Relaxed structures from a DFT study of the aqueous oxidation of the Si-Ge bond of Si(SiH3)2(OH)-GeH3 (a cluster model of SiGe) by peracetic acid; 3 further explicit waters, multistep oxidation

They can include metastable forms and fragments. Learned potentials proposed many of the starting structures.

The reactants' complex (2 C, 1 Ge, 20 H, 7 O and 3 Si atoms, singlet), relaxed in B3LYP-D4 in a continuum of water:
33
pbc="F F F"
O -0.113 0.648 -0.445
Si 0.673 1.279 0.888
Si 2.794 0.301 1.173
Si -0.677 0.894 2.772
Ge 0.958 3.65 0.62
O -3.452 -1.26 0.251
O -2.164 -1.665 0.723
C -1.357 -2.142 -0.249
C -0.06 -2.623 0.323
O -1.681 -2.18 -1.42
O 1.323 0.094 -2.597
O -2.766 1.047 -0.761
O 0.403 -2.388 -3.256
H -1.78 0.962 -0.692
H 2.705 -1.146 1.501
H 3.5 0.993 2.285
H 3.607 0.449 -0.065
H -0.65 -0.527 3.207
H -2.085 1.285 2.5
H -0.165 1.733 3.889
H 1.803 3.969 -0.633
H -0.407 4.356 0.458
H 1.67 4.266 1.844
H 0.428 0.451 -1.266
H 0.073 -2.306 1.364
H 0.76 -2.243 -0.3
H -0.056 -3.723 0.27
H 2.262 0.02 -2.366
H 1.051 -0.815 -2.884
H -3.261 -0.333 -0.12
H -2.995 1.807 -0.203
H 0.039 -2.441 -4.153
H -0.378 -2.41 -2.659

The products' complex (2 C, 1 Ge, 20 H, 7 O and 3 Si atoms, singlet), relaxed in B3LYP-D4 in a continuum of water:
33
pbc="F F F"
O 0.724 -1.171 0.121
Si 0.05 -0.761 -1.338
Si -2.268 -1.191 -1.301
Si 1.23 -2 -2.957
Ge 0.257 2.005 -2.988
O 0.276 0.861 -1.558
O -0.783 -0.82 2.291
C -1.702 -0.036 2.545
C -2.933 -0.45 3.297
O -1.7 1.22 2.165
O 3.351 -0.679 0.71
O 2.674 1.551 2.142
O 0.315 2.141 0.897
H 0.211 -0.961 0.946
H -2.868 -0.853 -2.62
H -2.939 -0.367 -0.26
H -2.544 -2.625 -1.018
H 2.68 -1.671 -2.923
H 0.711 -1.705 -4.319
H 1.066 -3.456 -2.702
H 0.751 3.329 -2.398
H 1.213 1.403 -4.027
H -1.195 2.063 -3.483
H 0.362 1.73 0.005
H -2.789 -1.432 3.763
H -3.768 -0.508 2.579
H -3.197 0.305 4.051
H 3.697 -1.415 1.239
H 2.425 -0.937 0.484
H 3.01 0.754 1.659
H 3.352 2.231 2.014
H 1.182 1.939 1.333
H -0.85 1.505 1.652

An intermediate (2 C, 1 Ge, 20 H, 7 O and 3 Si atoms, singlet), relaxed in B3LYP-D4 in a continuum of water:
33
pbc="F F F"
O -0.285 -1.233 0.527
Si 0.821 0.041 0.766
Si 2.263 0.808 -0.938
Si 0.842 1.204 2.811
Ge 2.513 -1.669 1.52
O -0.475 1.288 -0.031
O -1.614 1.709 0.776
C -2.705 0.94 0.674
C -3.86 1.531 1.425
O -2.738 -0.104 0.041
O 0.348 -2.841 -1.508
O 0.016 -1.258 -3.406
O -1.138 0.823 -2.603
H -1.172 -0.929 0.232
H 3.485 1.314 -0.25
H 1.791 1.887 -1.849
H 2.688 -0.336 -1.793
H 2.223 1.186 3.368
H 0.406 2.627 2.753
H -0.031 0.514 3.805
H 3.963 -1.153 1.782
H 2.142 -2.387 2.857
H 2.725 -2.856 0.524
H -0.818 1.593 -3.098
H -4.594 1.89 0.685
H -3.551 2.366 2.065
H -4.334 0.74 2.023
H 0.127 -2.311 -0.691
H 1.281 -3.087 -1.402
H -0.448 -0.377 -3.053
H 0.883 -1.008 -3.771
H -0.94 1.017 -1.646
H 0.186 -1.93 -2.597

A reactant or product on its own (1 Ge, 10 H, 2 O and 3 Si atoms, singlet), relaxed in B3LYP-D4 in a continuum of water:
16
pbc="F F F"
O 0.042 0.225 2.045
Si 0.27 0.238 0.393
Si 1.686 2.013 -0.23
Si 1.163 -1.896 -0.055
O -1.136 0.493 -0.411
Ge -2.707 -0.411 -0.618
H -0.213 1.054 2.481
H 1.92 2.003 -1.7
H 1.073 3.321 0.135
H 3.005 1.91 0.45
H 2.542 -2.001 0.494
H 1.229 -2.13 -1.522
H 0.336 -2.973 0.556
H -2.343 -1.896 -0.782
H -3.328 0.198 -1.88
H -3.54 -0.146 0.645
